Relaxed structures from a DFT study of interstitial H in amorphous InGaZnO4 (cooled at 270 K/ps)

They can include metastable forms and reference structures, such as a clean host or a free molecule. Learned potentials proposed many of the starting structures, and made any amorphous part.

A periodic cell (Ga24HIn24O96Zn24, charge +1), relaxed in r2SCAN:
169
Lattice="13.0094 0 0 0 13.0094 0 0 0 13.0094" pbc="T T T"
Ga 3.762 0.771 0.048
Zn 0.552 6.558 0.005
In 0.663 12.062 0.001
O 7.322 2.593 0.1
O 6.838 10.22 0.052
O 8.874 7.934 0.207
Ga 8.228 11.421 0.336
O 3.296 2.526 0.494
O 11.889 3.567 0.627
O 3.28 6.027 0.577
Zn 3.818 8.149 0.616
O 12.787 10.053 0.739
In 5.356 5.65 0.797
O 11.712 12.604 0.978
O 8.393 0.049 1.19
O 7.44 5.427 1.173
Zn 10.642 7.393 1.172
O 5.559 7.618 1.489
In 7.34 8.804 1.512
O 4.248 12.843 1.539
In 10.907 10.708 1.694
Ga 10.883 4.204 1.947
O 1.396 12.301 1.873
O 0.86 6.976 1.962
O 8.709 10.442 2.043
In 7.303 3.446 2.139
O 10.103 5.837 2.148
Zn 0.388 8.876 2.128
O 5.048 4.11 2.239
O 3.576 9.242 2.175
In 2.957 11.172 2.41
O 1.114 2.003 2.531
In 3.079 2.927 2.475
O 9.472 3.049 2.468
Zn 2.602 6.098 2.453
O 11.243 8.691 2.496
In 12.786 0.299 2.745
Zn 7.886 0.287 3.023
O 6.67 1.807 3.125
Zn 8.528 6.08 3.136
In 5.119 0.467 3.346
Ga 4.828 8.386 3.334
O 2.034 4.467 3.478
O 12.106 4.455 3.452
O 6.563 8.973 3.466
O 1.244 9.956 3.523
Zn 0.14 6.216 3.603
O 11.415 11.616 3.569
Ga 0.366 3.147 3.723
O 4.101 6.665 3.668
Zn 7.556 10.578 3.791
Zn 5.398 5.111 3.912
O 6.569 12.165 3.934
O 11.844 1.771 4.022
Ga 10.042 2.176 4.002
O 7.345 4.837 3.96
O 3.634 1.828 4.219
O 8.953 7.716 4.228
Ga 10.751 8.247 4.23
O 3.719 12.004 4.151
O 9.281 0.56 4.302
O 11.717 6.745 4.797
Ga 2.174 8.983 4.793
O 0.623 12.829 4.756
Zn 2.417 0.355 4.853
Ga 10.145 12.075 4.87
O 1.454 7.292 4.95
O 4.026 9.145 4.982
In 12.874 10.915 5.104
Zn 10.854 5.059 5.16
O 8.904 10.762 5.197
O 1.015 2.651 5.427
O 9.8 3.366 5.374
Zn 3.125 6.24 5.42
O 11.675 9.281 5.427
O 4.569 4.606 5.567
In 3.047 3.255 5.715
Zn 8.052 4.182 5.716
Zn 12.488 0.999 5.855
Ga 8.2 7.331 5.891
In 4.331 11.154 5.953
Zn 12.845 7.787 6.22
O 1.439 9.981 6.186
O 9.167 5.833 6.334
O 6.452 7.001 6.334
O 11.31 12.375 6.279
O 2.026 4.985 6.615
O 6.194 10.338 6.646
O 3.106 12.784 6.595
Ga 8.042 10.433 6.776
O 11.665 4.644 6.933
O 6.858 3.527 7.053
In 0.45 3.729 7.192
O 3.944 6.862 7.161
In 5.144 8.533 7.178
O 8.508 8.655 7.202
Zn 10.423 2.918 7.284
In 5.645 5.221 7.312
H 10.578 8.34 7.27
O 12.26 2.018 7.517
O 11.273 7.756 7.62
O 2.712 2.341 7.729
O 3.663 10.04 7.663
O 9.375 1.411 7.827
Zn 10.204 12.706 7.879
O 0.96 7.858 8.045
Ga 1.73 9.618 8.006
Ga 2.579 0.508 8.142
In 10.459 5.822 8.121
O 8.746 11.423 8.134
In 2.332 6.288 8.344
In 7.697 2.313 8.528
O 12.997 10.352 8.477
O 9.371 4.065 8.744
O 4.283 4.677 8.925
O 1.286 4.475 9.081
O 6.901 5.855 9.13
In 7.756 7.93 9.051
Zn 12.215 8.639 9.088
O 0.998 0.277 9.184
Ga 2.948 3.469 9.166
O 6.726 0.58 9.264
O 5.696 8.312 9.331
Zn 12.127 1.53 9.377
O 3.704 12.869 9.413
Zn 3.921 10.868 9.453
O 9.378 6.827 9.645
Ga 12.911 11.781 9.563
O 11.274 12.761 9.619
O 2.322 9.828 9.823
O 11.898 5.892 9.861
In 7.705 11.74 9.858
Ga 8.317 4.876 10.016
O 3.149 6.781 10.241
Ga 5.256 0.193 10.272
O 7.208 3.33 10.345
In 5.173 6.193 10.338
O 8.008 9.586 10.431
O 5.627 11.301 10.392
Ga 0.048 4.625 10.495
O 12.136 3.044 10.568
O 2.686 2.702 10.768
O 11.185 8.604 10.771
Zn 1.607 1.102 10.994
Ga 2.604 8.411 10.956
Ga 10.734 6.663 11.082
In 6.026 9.324 11.34
O 12.715 11.214 11.313
O 9.188 5.362 11.638
Zn 9.516 9.253 11.615
O 8.232 12.595 11.688
O 5.147 1.27 11.765
Ga 6.101 2.92 11.755
In 10.952 12.551 11.841
O 5.035 4.476 11.934
O 6.482 6.998 11.852
O 4.086 8.92 11.935
O 12.878 0.913 11.95
O 1.023 4.97 11.995
Zn 12.624 9.254 11.982
O 10.152 1.482 12.108
O 1.198 8.152 12.056
O 2.495 12.829 12.15
Ga 11.773 2.404 12.305
In 2.891 4.198 12.304
Ga 8.054 6.333 12.68
O 11.622 6.775 12.696
O 9.964 10.82 12.675
Ga 8.461 1.189 12.757

A periodic cell (Ga24HIn24O96Zn24, charge +1), relaxed in HSE06:
169
Lattice="13.0094 0 0 0 13.0094 0 0 0 13.0094" pbc="T T T"
O 6.838 10.224 0.034
In 0.67 12.066 0.022
Ga 3.762 0.786 0.066
O 7.327 2.584 0.09
O 8.85 7.931 0.211
Ga 8.222 11.432 0.323
O 3.281 2.536 0.513
O 11.854 3.563 0.617
O 3.29 6.016 0.568
Zn 3.864 8.178 0.603
O 12.768 10.056 0.74
In 5.343 5.633 0.813
O 11.73 12.6 0.997
O 7.416 5.398 1.138
O 8.403 0.052 1.177
Zn 10.617 7.382 1.169
O 5.572 7.604 1.472
In 7.328 8.821 1.489
O 4.238 12.868 1.562
In 10.9 10.714 1.691
O 1.392 12.264 1.893
Ga 10.876 4.197 1.954
O 0.858 6.978 1.958
O 8.711 10.444 2.016
In 7.31 3.447 2.128
Zn 0.376 8.878 2.126
O 5.035 4.105 2.246
O 10.09 5.826 2.151
O 3.614 9.275 2.158
Zn 2.607 6.103 2.437
In 2.979 11.185 2.428
In 3.068 2.926 2.491
O 9.471 3.051 2.489
O 11.223 8.693 2.489
O 1.119 1.984 2.552
In 12.797 0.286 2.76
Zn 7.893 0.311 3.006
O 6.661 1.819 3.106
Zn 8.536 6.08 3.163
Ga 4.829 8.393 3.329
In 5.126 0.478 3.356
O 2.016 4.47 3.448
O 6.564 8.975 3.433
O 12.102 4.434 3.454
O 1.25 9.938 3.524
Zn 0.148 6.191 3.591
O 11.411 11.607 3.573
Ga 0.368 3.134 3.731
O 4.109 6.671 3.658
Zn 7.552 10.58 3.778
Zn 5.394 5.093 3.917
O 6.578 12.176 3.887
O 11.852 1.759 4.029
Ga 10.054 2.175 4.013
O 7.346 4.829 3.953
O 3.634 1.834 4.228
Ga 10.755 8.24 4.222
O 3.734 12.01 4.166
O 9.293 0.559 4.289
O 8.959 7.708 4.255
O 11.727 6.743 4.78
Ga 2.17 8.971 4.798
O 0.621 12.813 4.769
Zn 2.421 0.346 4.871
Ga 10.14 12.07 4.871
O 1.463 7.281 4.951
O 4.016 9.149 4.965
In 12.88 10.898 5.08
Zn 10.864 5.061 5.179
O 8.882 10.778 5.202
O 1.032 2.664 5.434
O 9.808 3.357 5.388
Zn 3.134 6.234 5.418
O 11.679 9.277 5.412
O 4.569 4.595 5.578
In 3.061 3.242 5.742
Zn 8.057 4.176 5.714
Zn 12.474 0.982 5.864
Ga 8.208 7.327 5.916
In 4.312 11.134 5.96
Zn 12.846 7.781 6.209
O 1.429 9.971 6.184
O 9.175 5.83 6.343
O 11.287 12.379 6.284
O 6.463 6.992 6.363
O 2.043 4.969 6.628
O 6.178 10.327 6.631
O 3.108 12.77 6.612
Ga 8.025 10.434 6.777
O 11.678 4.666 6.947
O 6.863 3.533 7.065
In 0.448 3.742 7.181
O 3.951 6.864 7.157
In 5.154 8.525 7.193
O 8.495 8.661 7.214
Zn 10.412 2.924 7.303
In 5.645 5.218 7.319
H 10.577 8.334 7.263
O 12.261 2.037 7.512
O 11.272 7.757 7.612
O 2.751 2.335 7.74
O 3.661 10.021 7.654
O 9.366 1.419 7.87
Zn 10.186 12.705 7.892
O 0.969 7.849 8.036
Ga 1.726 9.606 8.003
In 10.462 5.825 8.133
O 8.711 11.434 8.136
Ga 2.592 0.509 8.154
In 2.34 6.292 8.333
In 7.671 2.297 8.526
O -0.001 10.359 8.492
O 9.377 4.083 8.746
O 4.29 4.68 8.926
O 1.287 4.477 9.07
O 6.903 5.854 9.144
In 7.764 7.929 9.064
Zn 12.19 8.664 9.074
O 1.007 0.285 9.19
Ga 2.947 3.48 9.166
O 6.7 0.578 9.26
O 5.718 8.318 9.317
Zn 12.13 1.526 9.367
Zn 3.918 10.865 9.444
O 3.7 12.862 9.428
O 9.397 6.856 9.634
Ga 12.926 11.788 9.572
O 11.288 12.755 9.626
O 2.327 9.816 9.811
O 11.889 5.874 9.873
In 7.687 11.746 9.859
Ga 8.306 4.861 10.012
O 3.167 6.793 10.214
Ga 5.249 0.187 10.288
O 7.206 3.315 10.338
In 5.175 6.194 10.337
O 8.006 9.594 10.426
O 5.626 11.298 10.385
Ga 0.055 4.62 10.492
O 12.157 3.033 10.572
O 2.679 2.72 10.769
O 11.191 8.615 10.772
Ga 2.609 8.408 10.947
Zn 1.607 1.109 11.01
Ga 10.731 6.668 11.077
In 6.032 9.326 11.326
O 12.744 11.23 11.325
O 9.162 5.387 11.616
Zn 9.522 9.278 11.601
O 8.169 12.601 11.685
O 5.136 1.276 11.77
Ga 6.103 2.922 11.755
O 6.476 7.018 11.823
O 5.036 4.473 11.938
O 4.096 8.925 11.911
In 10.995 12.555 11.854
O 12.874 0.913 11.969
O 1.036 4.972 11.984
O 1.204 8.154 12.043
Zn 12.636 9.26 11.982
O 10.153 1.456 12.098
O 2.488 12.848 12.183
Ga 11.762 2.401 12.299
In 2.893 4.194 12.313
Ga 8.457 1.178 12.739
Ga 8.026 6.341 12.668
O 11.611 6.791 12.69
O 9.964 10.855 12.657
Zn 0.545 6.562 13.001

A periodic cell (Ga24HIn24O96Zn24, charge -1), relaxed in r2SCAN:
169
Lattice="13.0094 0 0 0 13.0094 0 0 0 13.0094" pbc="T T T"
Ga 3.77 0.782 0.012
Zn 0.555 6.558 0.004
O 7.315 2.564 0.11
O 6.827 10.242 0.061
O 8.849 7.933 0.246
O 3.281 2.546 0.438
Ga 8.235 11.421 0.366
O 11.85 3.587 0.601
O 3.267 6.033 0.56
Zn 3.803 8.134 0.59
O 12.771 10.031 0.741
In 5.324 5.62 0.789
O 11.708 12.586 0.981
O 7.386 5.372 1.12
O 8.428 0.053 1.199
Zn 10.62 7.401 1.23
O 5.543 7.598 1.471
In 7.303 8.804 1.508
O 4.226 12.877 1.531
In 10.911 10.688 1.713
O 1.391 12.281 1.855
Ga 10.875 4.191 1.958
O 0.858 6.971 1.961
In 7.315 3.453 2.139
O 10.048 5.813 2.126
Zn 0.383 8.869 2.14
O 3.602 9.252 2.146
O 8.702 10.425 2.054
O 5.032 4.092 2.241
In 3.07 2.919 2.428
Zn 2.595 6.092 2.449
In 2.95 11.164 2.424
O 1.104 1.993 2.513
O 9.474 3.022 2.466
O 11.246 8.685 2.547
In 12.782 0.29 2.727
Zn 7.903 0.296 3.019
O 6.682 1.815 3.137
In 5.125 0.468 3.333
Zn 8.604 6.099 3.286
Ga 4.808 8.375 3.333
O 2.022 4.446 3.441
O 12.108 4.44 3.433
O 6.552 8.945 3.463
O 1.263 9.955 3.518
Zn 0.155 6.211 3.617
O 11.413 11.607 3.579
Ga 0.377 3.142 3.724
O 4.1 6.648 3.66
Zn 7.554 10.543 3.812
O 6.581 12.141 3.824
O 7.363 4.832 3.949
Zn 5.407 5.105 3.906
O 11.84 1.758 4.007
Ga 10.042 2.164 4.011
O 3.636 1.837 4.184
O 3.725 12.011 4.15
O 9.279 0.549 4.324
O 8.998 7.757 4.301
Ga 10.807 8.255 4.312
O 0.628 12.835 4.721
Zn 2.416 0.388 4.826
O 11.721 6.704 4.79
Ga 2.133 8.968 4.824
O 1.457 7.273 4.909
Ga 10.15 12.061 4.881
O 3.999 9.123 4.968
In 12.91 10.931 5.127
Zn 10.886 5.031 5.21
O 8.895 10.764 5.217
O 1.017 2.623 5.42
O 9.799 3.351 5.372
Zn 3.127 6.258 5.441
O 11.814 9.261 5.432
O 4.612 4.569 5.555
In 3.049 3.263 5.7
Zn 8.065 4.187 5.736
Zn 12.508 1.009 5.839
Ga 8.267 7.346 5.975
In 4.202 11.111 5.979
O 1.556 10.108 6.19
O 9.18 5.803 6.34
O 6.486 6.995 6.279
Zn 12.831 7.671 6.344
O 11.319 12.372 6.282
O 2.046 4.961 6.543
O 6.155 10.374 6.593
O 3.058 12.798 6.577
Ga 8 10.457 6.79
O 11.701 4.54 6.944
O 6.869 3.532 7.069
O 4.01 6.838 7.152
In 5.185 8.527 7.164
Zn 10.483 2.922 7.302
In 0.541 3.672 7.289
In 5.669 5.252 7.288
O 8.389 8.694 7.258
O 12.31 1.954 7.526
O 11.342 7.631 7.592
O 2.67 2.354 7.73
O 3.692 9.997 7.708
O 9.415 1.433 7.842
O 1.197 7.786 7.885
Zn 10.206 12.711 7.882
Ga 1.728 9.545 8.008
Ga 2.519 0.513 8.123
In 10.561 5.839 8.137
O 8.739 11.438 8.139
In 2.417 6.14 8.379
O 12.958 10.308 8.46
In 7.748 2.364 8.557
O 9.395 4.088 8.745
O 4.249 4.768 8.883
Zn 11.793 8.809 8.925
O 1.191 4.562 9.06
O 6.909 5.865 9.127
In 7.76 7.945 9.104
O 0.982 0.233 9.202
Ga 3.647 3.059 9.191
O 6.822 0.586 9.272
H 4.976 2.194 9.255
O 5.697 8.332 9.342
Zn 12.143 1.486 9.379
O 3.682 12.858 9.366
Zn 3.901 10.883 9.472
Ga 12.914 11.727 9.568
O 11.27 12.718 9.629
O 9.35 6.803 9.671
O 2.281 9.859 9.831
In 7.704 11.75 9.879
Ga 8.373 4.939 10.015
O 11.811 5.818 9.979
Ga 5.246 0.308 10.154
In 5.189 6.23 10.325
O 3.171 6.791 10.296
O 7.284 3.367 10.386
O 5.618 11.359 10.372
Ga 0.057 4.604 10.477
O 7.99 9.615 10.464
O 12.163 2.995 10.566
O 2.626 2.754 10.686
O 11.094 8.651 10.758
Ga 2.587 8.427 10.945
Zn 1.595 1.148 10.991
Ga 10.709 6.689 11.126
In 5.991 9.383 11.331
O 12.701 11.18 11.32
Ga 6.125 2.92 11.741
O 9.21 5.388 11.688
Zn 9.465 9.245 11.678
O 8.273 12.583 11.707
O 5.168 1.264 11.753
O 6.495 7.034 11.836
In 10.946 12.531 11.848
O 5.034 4.468 11.898
O 4.06 8.984 11.938
O 12.884 0.894 11.974
O 0.978 4.95 12.029
Zn 12.579 9.186 11.984
O 10.162 1.473 12.109
O 1.214 8.168 12.088
O 2.49 12.845 12.127
In 2.873 4.217 12.203
Ga 11.78 2.397 12.297
Ga 8.03 6.334 12.695
O 11.634 6.947 12.719
O 9.964 10.809 12.711
Ga 8.472 1.184 12.757
In 0.669 12.038 12.991

A periodic cell (Ga24HIn24O96Zn24, charge -1), relaxed in HSE06:
169
Lattice="13.0094 0 0 0 13.0094 0 0 0 13.0094" pbc="T T T"
Ga 3.77 0.795 0.031
O 6.829 10.244 0.045
In 0.675 12.044 -0.001
O 7.321 2.557 0.097
O 8.826 7.93 0.251
Ga 8.229 11.432 0.355
O 3.267 2.551 0.461
O 11.818 3.578 0.594
O 3.276 6.027 0.552
Zn 3.85 8.154 0.58
O 12.753 10.032 0.74
In 5.308 5.601 0.806
O 11.727 12.583 0.998
O 7.358 5.336 1.072
O 8.428 0.057 1.19
Zn 10.6 7.387 1.228
O 5.561 7.582 1.455
In 7.292 8.822 1.489
O 4.219 12.891 1.549
In 10.906 10.694 1.709
O 1.39 12.248 1.87
Ga 10.869 4.186 1.963
O 0.855 6.973 1.955
O 8.701 10.431 2.033
In 7.325 3.454 2.126
O 10.034 5.802 2.134
Zn 0.369 8.87 2.137
O 3.636 9.278 2.132
O 5.013 4.088 2.25
In 3.06 2.921 2.447
Zn 2.599 6.1 2.436
In 2.966 11.169 2.438
O 1.109 1.976 2.533
O 9.474 3.022 2.481
O 11.225 8.688 2.539
In 12.795 0.279 2.74
Zn 7.902 0.318 3.009
O 6.667 1.826 3.11
In 5.126 0.477 3.337
Zn 8.615 6.102 3.321
Ga 4.809 8.381 3.331
O 12.103 4.419 3.435
O 1.999 4.452 3.411
O 6.55 8.956 3.433
O 1.27 9.94 3.517
Zn 0.169 6.189 3.61
O 11.41 11.598 3.58
Ga 0.379 3.13 3.731
O 4.11 6.653 3.651
Zn 7.547 10.556 3.799
O 6.58 12.159 3.808
O 7.365 4.824 3.937
Zn 5.404 5.086 3.912
O 11.848 1.745 4.011
Ga 10.054 2.162 4.017
O 3.635 1.84 4.194
O 3.736 12.013 4.159
O 9.29 0.548 4.307
O 9.003 7.755 4.327
Ga 10.811 8.248 4.303
O 0.626 12.819 4.733
Zn 2.421 0.375 4.845
O 11.731 6.704 4.773
Ga 2.133 8.96 4.828
O 1.47 7.264 4.902
Ga 10.147 12.058 4.88
O 3.992 9.131 4.953
In 12.914 10.914 5.102
Zn 10.896 5.034 5.225
O 8.874 10.782 5.22
O 1.032 2.63 5.425
O 9.806 3.341 5.38
Zn 3.132 6.25 5.439
O 11.809 9.263 5.42
O 4.613 4.557 5.565
In 3.063 3.245 5.73
Zn 8.072 4.183 5.733
Zn 12.496 0.994 5.846
Ga 8.277 7.348 6.001
In 4.211 11.1 5.975
O 1.535 10.089 6.189
O 9.189 5.801 6.335
O 6.5 6.993 6.314
Zn 12.827 7.674 6.34
O 11.297 12.377 6.285
O 2.061 4.943 6.548
O 6.148 10.36 6.586
O 3.069 12.778 6.59
Ga 7.991 10.458 6.793
O 11.706 4.553 6.955
O 6.875 3.542 7.08
O 4.018 6.834 7.147
In 5.188 8.52 7.18
Zn 10.472 2.933 7.316
In 0.535 3.685 7.275
In 5.668 5.252 7.294
O 8.385 8.701 7.272
O 12.311 1.971 7.522
O 11.351 7.625 7.599
O 2.705 2.342 7.735
O 3.691 9.989 7.688
O 9.408 1.445 7.884
O 1.213 7.774 7.87
Zn 10.189 12.716 7.891
Ga 1.725 9.533 8.004
Ga 2.537 0.508 8.129
In 10.567 5.844 8.146
O 8.709 11.45 8.142
In 2.426 6.136 8.37
O 12.965 10.301 8.484
In 7.728 2.359 8.561
O 9.396 4.107 8.741
O 4.255 4.77 8.883
Zn 11.774 8.818 8.928
O 1.182 4.569 9.042
O 6.902 5.871 9.138
In 7.762 7.947 9.114
O 0.993 0.232 9.201
Ga 3.651 3.065 9.205
O 6.803 0.589 9.274
H 4.989 2.211 9.285
O 5.713 8.343 9.328
Zn 12.144 1.483 9.369
Zn 3.905 10.882 9.45
O 3.687 12.86 9.379
Ga 12.926 11.731 9.574
O 11.284 12.712 9.635
O 9.353 6.815 9.658
O 2.294 9.85 9.813
In 7.69 11.758 9.88
Ga 8.367 4.943 10.005
O 11.8 5.802 9.989
Ga 5.244 0.301 10.177
In 5.188 6.233 10.325
O 3.189 6.808 10.266
O 7.287 3.366 10.381
O 5.619 11.355 10.365
Ga 0.064 4.601 10.472
O 7.986 9.622 10.459
O 12.181 2.986 10.57
O 2.622 2.764 10.691
O 11.085 8.651 10.766
Ga 2.593 8.428 10.935
Zn 1.596 1.146 10.999
Ga 10.702 6.686 11.126
In 5.995 9.387 11.318
O 12.726 11.197 11.331
Ga 6.128 2.926 11.738
O 9.187 5.415 11.672
Zn 9.46 9.264 11.677
O 8.219 12.586 11.706
O 5.159 1.271 11.764
O 6.493 7.058 11.803
O 5.029 4.465 11.902
O 4.069 8.986 11.918
In 10.986 12.534 11.858
O 12.88 0.893 11.986
O 0.994 4.953 12.015
Zn 12.583 9.194 11.981
O 10.163 1.446 12.103
O 1.209 8.166 12.058
In 2.873 4.205 12.218
O 2.483 12.861 12.157
Ga 11.77 2.393 12.291
Ga 8.468 1.173 12.743
Ga 8.001 6.344 12.683
O 11.622 6.944 12.718
O 9.964 10.841 12.698
Zn 0.549 6.564 12.998

A periodic cell (Ga24HIn24O96Zn24, charge -1), relaxed in r2SCAN:
169
Lattice="13.0094 0 0 0 13.0094 0 0 0 13.0094" pbc="T T T"
O 7.344 2.567 0.134
O 6.849 10.209 0.075
O 8.884 7.924 0.256
Ga 8.239 11.404 0.35
O 3.337 2.51 0.451
O 11.86 3.551 0.618
O 3.279 5.99 0.585
Zn 3.786 8.1 0.606
O 12.788 10.032 0.733
In 5.364 5.635 0.784
O 11.706 12.576 0.991
O 8.451 0.039 1.189
O 7.436 5.391 1.155
Zn 10.656 7.392 1.203
O 5.552 7.595 1.487
In 7.333 8.79 1.519
O 4.248 12.854 1.467
In 10.917 10.68 1.705
O 1.399 12.279 1.866
Ga 10.884 4.192 1.957
O 0.882 6.955 1.956
O 10.087 5.82 2.138
Zn 0.401 8.859 2.119
O 3.587 9.226 2.148
O 8.723 10.42 2.064
In 7.314 3.442 2.152
O 5.067 4.094 2.232
In 3.086 2.879 2.422
In 2.971 11.154 2.379
O 1.1 1.99 2.496
O 9.48 3.034 2.484
Zn 2.607 6.058 2.465
O 11.264 8.678 2.528
In 12.781 0.285 2.725
Zn 7.915 0.276 3.005
O 6.687 1.791 3.133
Zn 8.575 6.103 3.213
In 5.132 0.436 3.287
Ga 4.817 8.363 3.328
O 12.122 4.444 3.439
O 2.073 4.407 3.471
O 6.561 8.931 3.47
O 1.26 9.943 3.508
Zn 0.146 6.237 3.606
O 11.411 11.608 3.58
Ga 0.376 3.13 3.712
O 4.107 6.632 3.668
Zn 7.562 10.527 3.817
O 6.589 12.124 3.806
Zn 5.412 5.094 3.911
O 11.842 1.752 4.01
Ga 10.046 2.147 4.003
O 7.371 4.831 3.952
O 3.732 11.989 4.114
O 3.647 1.807 4.166
O 9.268 0.546 4.346
O 8.988 7.745 4.273
Ga 10.792 8.259 4.286
O 0.618 12.834 4.733
Zn 2.421 0.357 4.798
O 11.72 6.723 4.778
Ga 2.143 8.964 4.813
O 1.452 7.27 4.919
Ga 10.146 12.045 4.879
O 4.001 9.113 4.953
In 12.922 10.915 5.094
Zn 10.892 5.044 5.18
O 8.891 10.757 5.231
O 1.018 2.617 5.4
O 9.803 3.327 5.385
Zn 3.13 6.253 5.428
O 11.783 9.277 5.415
In 3.04 3.266 5.646
O 4.634 4.535 5.567
Zn 8.071 4.214 5.72
Zn 12.497 0.986 5.866
Ga 8.267 7.34 5.952
In 4.214 11.098 5.96
O 1.553 10.099 6.179
O 9.212 5.806 6.317
O 6.5 6.957 6.29
Zn 12.82 7.709 6.322
O 11.281 12.378 6.3
O 3.094 12.801 6.537
O 2.046 4.959 6.571
O 6.152 10.338 6.557
Ga 7.985 10.448 6.801
O 11.742 4.577 6.917
O 6.939 3.508 7.083
O 4.012 6.837 7.114
Zn 10.502 2.96 7.219
In 5.194 8.516 7.181
O 8.398 8.683 7.243
In 0.538 3.635 7.256
In 5.686 5.212 7.302
O 12.301 1.961 7.536
O 11.355 7.661 7.592
O 2.602 2.334 7.685
O 3.697 10.007 7.702
O 1.168 7.833 7.906
Zn 10.182 12.6 7.905
Ga 1.754 9.593 8.018
Ga 2.543 0.476 8.098
In 10.588 5.862 8.11
O 9.675 1.466 8.204
O 8.621 11.493 8.152
In 2.413 6.228 8.341
O 12.983 10.339 8.463
In 7.856 2.402 8.595
O 9.439 4.103 8.736
O 4.234 4.772 8.876
Zn 11.873 8.812 8.93
O 1.354 4.44 9.093
O 6.934 5.823 9.131
In 7.791 7.921 9.094
O 1.062 0.176 9.18
O 6.81 0.672 9.203
H 4.791 2.421 9.199
Ga 3.11 3.353 9.158
Zn 11.498 1.627 9.319
O 5.711 8.223 9.314
O 3.796 12.892 9.291
Zn 3.954 10.934 9.496
Ga 12.928 11.779 9.557
O 11.251 12.681 9.647
O 9.396 6.775 9.664
Ga 5.119 0.978 9.836
O 2.322 9.881 9.84
O 11.91 5.803 9.931
In 7.519 11.791 9.89
Ga 8.414 4.953 10.024
In 5.194 6.228 10.317
O 3.157 6.79 10.262
O 7.345 3.377 10.425
O 5.638 11.104 10.352
Ga 0.093 4.543 10.479
O 8.035 9.553 10.452
O 12.118 2.983 10.558
O 2.611 2.692 10.769
O 11.157 8.615 10.762
Zn 1.502 1.101 10.932
Ga 2.615 8.436 10.934
Ga 10.785 6.661 11.101
In 6.035 9.305 11.34
O 12.73 11.19 11.312
Zn 9.507 9.24 11.641
O 5.194 1.343 11.685
O 9.267 5.38 11.691
O 8.247 12.569 11.697
Ga 6.163 2.969 11.777
In 10.957 12.508 11.846
O 5.048 4.493 11.909
O 6.527 6.984 11.853
O 4.103 8.87 11.943
O 12.865 0.882 12.005
O 1.011 4.922 12.018
Zn 12.635 9.218 11.961
O 10.15 1.46 12.065
O 1.245 8.166 12.088
O 2.481 12.852 12.094
Ga 11.771 2.376 12.305
In 2.901 4.183 12.272
Ga 8.462 1.16 12.736
Ga 8.086 6.323 12.703
O 11.67 6.866 12.716
O 9.973 10.797 12.703
Ga 3.814 0.76 12.933
Zn 0.591 6.548 12.993
In 0.685 12.05 12.993
